Relaxed point defects in Sr2LaGaO5 (Pna21)

Each is one defect in a periodic cell, named by the atoms that it adds and removes. Nearby atoms may have rearranged, and its site needn't be the most stable one. Unless it was free, the lattice is the bulk crystal's, which may come from another functional.

Ga in place of one La atom (Ga9La7O40Sr16, charge -2), loosely relaxed in r2SCAN:
72
Lattice="0 6.9254 -6.9307 0 -6.9254 -6.9307 -11.2839 0 0" pbc="T T T"
O -1.787 0.4 -13.206
O -9.442 0.54 -12.866
La -5.613 0.492 -12.594
Sr -0.113 -0.204 -11.591
O -7.181 -0.938 -11.502
O -3.976 -0.403 -11.091
Sr -8.627 1.714 -10.587
Ga -8.468 -1.703 -10.39
Ga -2.83 -1.696 -10.389
O -6.081 1.638 -10.414
Sr -2.942 1.868 -10.429
O -0.539 1.751 -10.114
O -4.139 -2.795 -9.69
O -9.685 -0.566 -9.642
O -4.026 4.113 -9.6
O -7.277 -2.415 -9.162
La -0.024 3.836 -9.221
O -7.25 4.553 -9.217
La -11.278 -3.046 -9.079
O -1.608 -1.116 -9.143
La -5.639 -0.491 -9.136
O -9.504 -4.425 -8.284
O -9.571 2.466 -8.295
Sr -5.665 -3.929 -8.165
O -4.053 1.007 -8.159
Sr -5.687 3.015 -8.186
O -1.878 -4.036 -8.059
Sr -11.278 0.431 -8.102
O -7.256 0.47 -7.649
O -1.663 2.955 -7.622
O -10.888 4.95 -7.052
Ga -8.483 -5.215 -6.975
Ga -2.809 -5.205 -6.977
Ga -8.475 1.727 -7.017
Sr -2.729 5.196 -6.996
O -10.929 -1.873 -6.882
Sr -8.396 -1.809 -6.9
Sr -2.67 -1.808 -6.914
O -5.215 -1.579 -6.929
Ga -2.843 1.701 -6.934
Sr -8.412 5.273 -6.875
O -5.25 5.347 -6.899
O -1.693 0.502 -6.17
O -7.291 2.863 -6.18
O -7.348 -4.049 -6.085
O -4.025 -4.421 -5.797
O -9.736 1.043 -5.843
Ga -11.225 -3.534 -5.726
La -5.641 0.491 -5.676
O -4.045 2.439 -5.735
La -0.028 3.065 -5.687
Sr -5.671 -2.975 -4.707
O -7.294 -0.935 -4.699
Sr -5.678 3.921 -4.728
O -1.658 4.472 -4.679
O -1.607 -2.521 -4.638
Sr -0.04 -0.404 -4.639
O -9.616 4.003 -4.263
O -9.702 -2.861 -4.228
O -4.023 -0.488 -4.212
Sr -8.576 1.718 -3.559
Ga -8.486 -1.673 -3.465
Ga -2.805 -1.682 -3.483
O -6.056 1.591 -3.512
O -0.384 1.934 -3.543
Sr -2.918 1.833 -3.385
O -9.614 -0.447 -2.709
O -1.574 -0.959 -2.322
La -5.638 -0.464 -2.206
O -4.083 0.934 -1.19
Sr -11.237 0.484 -1.11
O -7.13 0.61 -0.764

Ga in place of one La atom (Ga9La7O40Sr16, charge -1, atomic moments summing to 0.7 μB), loosely relaxed in r2SCAN:
72
Lattice="0 6.9254 -6.9307 0 -6.9254 -6.9307 -11.2839 0 0" pbc="T T T"
O -1.77 0.419 -13.169
O -9.512 0.644 -12.846
La -5.631 0.505 -12.592
Sr -0.084 -0.281 -11.601
O -7.227 -0.936 -11.539
O -4.002 -0.443 -11.108
Sr -8.657 1.691 -10.558
Ga -8.468 -1.722 -10.395
Ga -2.829 -1.704 -10.392
O -6.096 1.608 -10.424
Sr -2.904 1.824 -10.449
O -0.448 1.806 -10.218
O -4.099 -2.822 -9.66
O -9.677 -0.61 -9.582
O -3.982 4.054 -9.64
O -7.265 4.518 -9.278
O -7.249 -2.438 -9.203
O -1.597 -1.089 -9.16
La -0.013 3.884 -9.167
La -11.279 -3.055 -9.097
La -5.638 -0.484 -9.14
O -9.536 -4.42 -8.266
O -9.59 2.495 -8.251
Sr -5.658 -3.935 -8.161
O -4.032 0.985 -8.17
Sr -5.677 3.002 -8.205
Sr -11.282 0.461 -8.126
O -1.786 -4.028 -7.935
O -7.256 0.499 -7.661
O -1.637 2.943 -7.643
Ga -8.484 -5.203 -6.974
Ga -2.813 -5.203 -6.959
Ga -8.477 1.738 -6.989
O -10.906 4.975 -6.999
Sr -2.746 5.206 -6.979
Sr -8.354 -1.791 -6.949
Sr -2.72 -1.779 -6.945
O -5.251 -1.579 -6.937
Ga -2.838 1.706 -6.946
Sr -8.408 5.271 -6.894
O -5.272 5.352 -6.929
O -10.925 -1.929 -6.814
O -1.677 0.508 -6.191
O -7.287 2.88 -6.176
O -7.344 -4.036 -6.107
O -4.028 -4.426 -5.785
O -9.74 1.043 -5.824
O -4.044 2.441 -5.754
La -5.644 0.49 -5.682
La -0.027 3.055 -5.657
Ga -11.228 -3.303 -5.562
Sr -5.678 -2.984 -4.703
O -1.534 -2.525 -4.685
O -7.334 -0.933 -4.732
Sr -5.67 3.924 -4.726
O -1.667 4.454 -4.681
Sr -0.063 -0.321 -4.594
O -9.767 -2.883 -4.279
O -4.001 -0.537 -4.246
O -9.635 3.993 -4.245
Ga -8.504 -1.688 -3.507
Ga -2.786 -1.721 -3.504
O -6.032 1.565 -3.511
Sr -8.56 1.712 -3.534
O -0.413 1.931 -3.51
Sr -2.948 1.833 -3.406
O -9.647 -0.514 -2.699
O -1.569 -0.982 -2.342
La -5.623 -0.477 -2.196
O -4.056 0.945 -1.207
Sr -11.256 0.505 -1.095
O -7.163 0.597 -0.782

La in place of one Sr atom (Ga16La17O80Sr31, charge +1), relaxed in r2SCAN:
144
Lattice="0 13.8508 0 0 0 -13.8614 -11.2839 6.9254 -6.9307" pbc="T T T"
O -9.707 7.959 -19.638
O -9.702 14.87 -19.636
Sr -11.281 20.27 -18.618
O -9.667 10.883 -18.071
O -9.674 17.835 -18.076
Sr -8.533 8.625 -17.384
O -6.018 8.497 -17.339
Ga -8.466 12.112 -17.346
O -6.027 15.419 -17.334
Sr -8.56 15.522 -17.347
Ga -8.465 19.038 -17.342
O -9.671 13.253 -16.559
O -9.68 6.345 -16.546
O -7.242 4.485 -16.162
O -7.242 11.391 -16.169
La -11.274 17.756 -16.075
La -5.615 6.427 -16.042
La -11.253 10.906 -16.037
La -5.619 13.349 -16.044
La -11.267 7.368 -15.138
O -3.976 7.862 -15.089
O -9.646 9.362 -15.125
Sr -5.627 9.911 -15.101
Sr -11.265 14.316 -15.091
O -3.978 14.781 -15.081
O -9.628 16.385 -15.08
Sr -5.634 16.839 -15.099
O -1.623 2.946 -14.615
O -7.265 7.426 -14.619
O -1.621 9.875 -14.62
O -7.273 14.366 -14.628
Ga -2.823 1.732 -13.875
Sr -8.341 5.129 -13.866
Sr -2.717 5.237 -13.869
O -5.247 5.354 -13.868
Ga -8.46 8.642 -13.886
Ga -2.82 8.657 -13.881
O -10.853 11.937 -13.882
Sr -8.325 12.084 -13.87
Sr -2.725 12.165 -13.883
O -5.26 12.279 -13.871
Ga -8.467 15.578 -13.879
O -10.898 18.983 -13.947
O -1.617 7.516 -13.089
O -7.281 9.795 -13.088
O -1.614 14.452 -13.077
O -7.263 16.713 -13.082
O -9.731 7.927 -12.748
O -4.051 9.375 -12.707
O -9.705 14.872 -12.706
O -4.057 16.303 -12.708
La -0.023 2.965 -12.58
La -5.657 7.415 -12.584
La -0.022 9.881 -12.595
La -5.666 14.35 -12.581
Sr -5.657 3.941 -11.633
O -1.655 4.36 -11.584
O -7.31 6.002 -11.627
Sr -0.015 6.446 -11.634
Sr -5.656 10.859 -11.632
O -1.65 11.322 -11.608
O -7.308 12.916 -11.619
O -4.006 6.403 -11.16
O -4.01 13.342 -11.162
O -9.669 17.849 -11.192
O -9.659 10.891 -11.143
Ga -8.467 5.199 -10.425
Ga -2.818 5.193 -10.399
O -6.022 8.495 -10.407
Sr -8.557 8.601 -10.422
Sr -2.943 8.698 -10.418
O -0.401 8.806 -10.406
Ga -8.461 12.113 -10.411
Ga -2.816 12.133 -10.424
O -6.034 15.418 -10.409
Sr -8.566 15.535 -10.418
Sr -2.946 15.643 -10.43
O -0.39 1.809 -10.305
O -4.025 4.059 -9.608
O -9.669 6.336 -9.63
O -4.001 10.999 -9.6
O -9.666 13.25 -9.617
O -7.237 4.475 -9.255
O -1.584 5.901 -9.225
O -7.223 11.401 -9.243
O -1.569 12.863 -9.248
La -5.619 6.423 -9.113
La -11.26 10.88 -9.105
La -5.619 13.354 -9.115
La -11.257 17.811 -9.114
Sr -11.277 7.407 -8.182
O -3.974 7.852 -8.16
O -9.617 9.44 -8.175
Sr -5.627 9.906 -8.172
Sr -11.272 14.326 -8.174
O -3.978 14.794 -8.173
O -9.62 16.372 -8.164
Sr -5.641 16.829 -8.18
O -1.597 2.93 -7.684
O -7.268 7.435 -7.697
O -1.618 9.871 -7.681
O -7.267 14.363 -7.693
Sr -8.34 5.139 -6.96
Ga -8.466 8.648 -6.959
Ga -2.82 8.649 -6.951
Sr -8.34 12.069 -6.953
Ga -8.466 15.574 -6.952
Ga -2.824 15.579 -6.961
Sr -2.731 5.241 -6.946
O -5.262 5.351 -6.934
O -10.887 11.932 -6.924
Sr -2.747 12.127 -6.949
O -5.262 12.282 -6.935
O -10.88 18.876 -6.942
O -1.586 14.394 -6.272
O -1.617 7.511 -6.159
O -7.264 16.713 -6.153
O -7.269 9.783 -6.148
O -4.051 9.38 -5.786
O -4.029 16.288 -5.765
La -5.666 7.423 -5.652
La -0.025 2.984 -5.632
La -0.028 9.89 -5.644
La -5.665 14.346 -5.648
Sr -5.654 3.941 -4.714
O -1.665 4.419 -4.701
O -7.328 6.004 -4.686
Sr -0.014 6.455 -4.698
Sr -5.656 10.865 -4.708
O -1.664 11.335 -4.709
O -7.311 12.915 -4.689
Sr -0.03 13.382 -4.691
O -4.017 6.416 -4.231
O -3.999 13.351 -4.236
O -0.427 1.886 -3.495
Ga -2.819 5.206 -3.483
Sr -2.944 8.712 -3.484
O -0.398 8.829 -3.494
Ga -2.818 12.127 -3.489
Sr -2.961 15.651 -3.454
O -4.028 4.069 -2.69
O -4.026 10.995 -2.692
O -1.584 5.903 -2.302
O -1.582 12.823 -2.308

Sr in place of one La atom (Ga16La15O80Sr33, charge -1), relaxed in r2SCAN:
144
Lattice="0 13.8508 0 0 0 -13.8614 -11.2839 6.9254 -6.9307" pbc="T T T"
O -9.662 7.83 -19.672
O -9.695 14.873 -19.629
Sr -11.278 13.307 -18.608
O -9.64 10.888 -18.065
O -9.652 17.811 -18.087
Sr -8.61 8.602 -17.384
O -6.058 8.488 -17.332
Ga -8.457 12.102 -17.339
O -6.054 15.414 -17.336
Sr -8.583 15.518 -17.346
Ga -8.458 19.028 -17.342
O -9.645 13.274 -16.566
O -9.664 6.307 -16.544
O -7.229 4.476 -16.156
O -7.213 11.417 -16.156
La -11.277 10.83 -16.103
La -5.617 6.421 -16.039
La -5.617 13.353 -16.044
La -11.257 17.802 -16.043
Sr -11.271 7.388 -15.096
O -3.983 7.87 -15.098
O -9.609 9.446 -15.095
Sr -5.628 9.905 -15.105
Sr -11.267 14.299 -15.112
O -3.993 14.788 -15.095
O -9.616 16.363 -15.092
Sr -5.624 16.834 -15.102
O -1.656 2.918 -14.7
O -7.261 7.416 -14.606
O -1.628 9.861 -14.622
O -7.263 14.351 -14.61
Sr -8.359 5.139 -13.878
Sr -2.675 5.202 -13.867
O -5.223 5.351 -13.864
Ga -8.462 8.641 -13.889
Ga -2.823 8.644 -13.879
O -10.887 11.949 -13.871
Sr -8.365 12.057 -13.891
Sr -2.701 12.157 -13.879
O -5.227 12.275 -13.865
Ga -8.462 15.569 -13.881
Ga -2.817 15.575 -13.889
O -10.88 18.862 -13.86
O -1.621 7.512 -13.077
O -7.26 9.787 -13.098
O -1.654 14.397 -13.103
O -7.264 16.718 -13.091
O -9.695 7.933 -12.713
O -4.054 9.358 -12.702
O -9.698 14.866 -12.705
O -4.057 16.288 -12.717
Sr -0.021 2.93 -12.611
La -5.668 7.415 -12.573
La -0.03 9.878 -12.57
La -5.657 14.336 -12.581
Sr -5.651 3.932 -11.641
O -1.687 4.4 -11.62
O -7.309 5.97 -11.627
Sr -5.658 10.854 -11.642
O -1.67 11.322 -11.619
O -7.299 12.897 -11.643
Sr -0.032 13.398 -11.623
O -9.657 10.903 -11.157
O -4.03 6.426 -11.139
O -4.019 13.338 -11.137
O -9.659 17.821 -11.149
Sr -2.908 1.797 -10.435
Ga -2.822 5.201 -10.421
O -6.058 8.492 -10.409
Sr -8.591 8.606 -10.418
Sr -2.923 8.696 -10.414
O -0.4 8.82 -10.397
Ga -8.46 12.123 -10.425
Ga -2.825 12.114 -10.406
O -6.051 15.414 -10.407
Sr -8.576 15.532 -10.42
Ga -8.462 19.037 -10.408
O -0.406 1.826 -10.307
O -9.653 13.29 -9.664
O -4.037 4.067 -9.622
O -9.665 6.325 -9.61
O -4.032 10.966 -9.629
O -7.232 4.482 -9.228
O -1.596 5.901 -9.232
O -7.232 11.416 -9.24
O -1.594 12.797 -9.215
La -5.615 6.42 -9.108
La -11.253 10.888 -9.083
La -5.618 13.355 -9.107
La -11.261 17.805 -9.109
Sr -11.272 7.411 -8.152
O -3.978 7.869 -8.165
O -9.592 9.442 -8.176
Sr -5.642 9.898 -8.179
Sr -11.268 14.321 -8.178
O -3.977 14.794 -8.168
O -9.616 16.363 -8.169
Sr -5.631 16.835 -8.171
O -1.635 2.954 -7.671
O -7.245 7.434 -7.692
O -1.628 9.874 -7.682
O -7.268 14.35 -7.678
Sr -2.695 5.235 -6.961
O -10.878 12.036 -7.026
Ga -8.465 15.575 -6.951
Sr -8.376 5.169 -6.93
O -5.228 5.355 -6.934
Ga -8.468 8.632 -6.95
Ga -2.824 8.654 -6.948
Sr -8.373 12.04 -6.937
Sr -2.708 12.16 -6.944
O -5.233 12.274 -6.938
Ga -2.824 15.577 -6.947
O -10.902 18.853 -6.944
O -1.62 7.514 -6.159
O -7.262 9.773 -6.156
O -1.626 14.427 -6.162
O -7.263 16.721 -6.165
O -4.055 9.362 -5.767
O -4.059 16.279 -5.767
La -0.018 2.972 -5.658
La -5.669 7.417 -5.644
La -0.026 9.885 -5.646
La -5.667 14.339 -5.643
Sr -5.655 3.929 -4.712
O -1.678 4.394 -4.702
O -7.289 5.963 -4.684
Sr -0.015 6.439 -4.711
Sr -5.662 10.853 -4.706
O -1.669 11.329 -4.696
O -7.298 12.897 -4.693
Sr -0.015 13.378 -4.699
O -4.019 6.426 -4.217
O -4.015 13.345 -4.215
Sr -2.907 1.795 -3.464
O -0.377 1.875 -3.496
Ga -2.824 5.199 -3.491
Sr -2.926 8.702 -3.478
O -0.405 8.823 -3.482
Ga -2.82 12.125 -3.483
O -4.039 4.063 -2.708
O -4.022 10.977 -2.698
O -1.592 5.917 -2.326
O -1.585 12.833 -2.308
